Relaxed crystal structures

Na4LiSbO5 (C2/m), relaxed in r2SCAN:
{"group": "C2/m", "cell": {"a": 10.616, "b": 4.407, "c": 6.003, "beta": 108.29}, "sites": [["Na", "4i", 0.3039, 0, 0.1676], ["Na", "4i", 0.3228, 0, 0.6553], ["Li", "2a", 0, 0, 0], ["Sb", "2c", 0, 0, 0.5], ["O", "2d", 0, 0.5, 0.5], ["O", "4i", 0.1286, 0, 0.3232], ["O", "4i", 0.1408, 0, 0.807]]}

Sb6O13 (Cm), relaxed in r2SCAN:
{"group": "Im", "cell": {"a": 7.209, "b": 7.318, "c": 10.473, "beta": 90.31}, "sites": [["Sb", "2a", 0.225, 0, 0.19], ["Sb", "2a", 0.7431, 0, 0.1529], ["Sb", "2a", 0.2692, 0, 0.6739], ["Sb", "2a", 0.7673, 0, 0.6645], ["Sb", "4b", 0.0163, 0.2514, 0.4211], ["O", "2a", -0.0037, 0, 0.092], ["O", "2a", 0.046, 0, 0.3548], ["O", "2a", 0.0158, 0, 0.7348], ["O", "2a", 0.0538, 0.5, 0.4857], ["O", "2a", 0.0151, 0.5, 0.101], ["O", "4b", 0.2115, 0.2145, 0.555], ["O", "4b", 0.8232, 0.2023, 0.5441], ["O", "4b", 0.2059, 0.2872, 0.284], ["O", "4b", 0.8248, 0.2993, 0.2952]]}

Sb6O13 (Cm), relaxed in r2SCAN:
{"group": "Im", "cell": {"a": 7.394, "b": 7.239, "c": 10.47, "beta": 89.83}, "sites": [["Sb", "4b", 0.045, 0.2386, 0.158], ["Sb", "4b", -0.0049, 0.2507, 0.6562], ["Sb", "2a", 0.2295, 0, 0.4132], ["Sb", "2a", 0.7264, 0, 0.4022], ["O", "2a", 0.0359, 0, 0.0753], ["O", "2a", -0.0201, 0, 0.34], ["O", "2a", -0.0248, 0, 0.7191], ["O", "2a", 0.4789, 0, 0.4718], ["O", "2a", 0.4787, 0, 0.091], ["O", "4b", 0.1789, 0.2011, 0.5279], ["O", "4b", 0.7707, 0.1911, 0.5413], ["O", "4b", 0.2733, 0.1879, 0.2722], ["O", "4b", 0.6787, 0.1985, 0.2839]]}

Na2SbO3 (C2/m), relaxed in r2SCAN:
{"group": "C2/m", "cell": {"a": 5.558, "b": 10.147, "c": 5.537, "beta": 107.04}, "sites": [["Sb", "2a", 0, 0, 0], ["Sb", "2d", 0.5, 0, 0.5], ["Na", "4g", 0, 0.3276, 0], ["Na", "4h", 0, 0.1693, 0.5], ["O", "4i", 0.7707, 0, 0.2285], ["O", "8j", 0.2218, 0.1379, 0.225]]}

Na3Sb3O8 (P-3), relaxed in r2SCAN:
{"group": "P-3", "cell": {"a": 5.801, "c": 7.423}, "sites": [["Sb", "1a", 0, 0, 0], ["Sb", "2d", "1/3", "2/3", 0.2852], ["Na", "1b", 0, 0, 0.5], ["Na", "2d", "1/3", "2/3", 0.8255], ["O", "2d", "1/3", "2/3", 0.5326], ["O", "6g", 0.2629, 0.3367, 0.182]]}

Sb6O13 (Imm2), relaxed in PBEsol:
{"group": "Imm2", "cell": {"a": 7.243, "b": 7.271, "c": 10.439}, "sites": [["Sb", "4c", 0.2362, 0, 0.165], ["Sb", "4c", 0.2504, 0, 0.6586], ["Sb", "4d", 0, 0.2523, 0.4117], ["O", "2a", 0, 0, 0.0767], ["O", "2a", 0, 0, 0.3386], ["O", "2a", 0, 0, 0.7267], ["O", "2b", 0, 0.5, 0.481], ["O", "2b", 0, 0.5, 0.0904], ["O", "8e", 0.1974, 0.2115, 0.5394], ["O", "8e", 0.193, 0.2879, 0.2782]]}

Sb6O13 (C2), relaxed in r2SCAN:
{"group": "I2", "cell": {"a": 7.37, "b": 10.507, "c": 7.203, "beta": 91.43}, "sites": [["Sb", "4c", 0.0543, 0.155, 0.2389], ["Sb", "4c", -0.0105, 0.6524, 0.2513], ["Sb", "4c", 0.2523, 0.4038, -0.0088], ["O", "2a", 0, 0.0754, 0], ["O", "2a", 0, 0.3386, 0], ["O", "2a", 0, 0.7156, 0], ["O", "2b", 0.5, 0.4694, 0], ["O", "2b", 0.5, 0.0845, 0], ["O", "4c", 0.2833, 0.0351, 0.302], ["O", "4c", 0.697, 0.0279, 0.3039], ["O", "4c", 0.2894, 0.2668, 0.1854], ["O", "4c", 0.696, 0.2789, 0.1975]]}
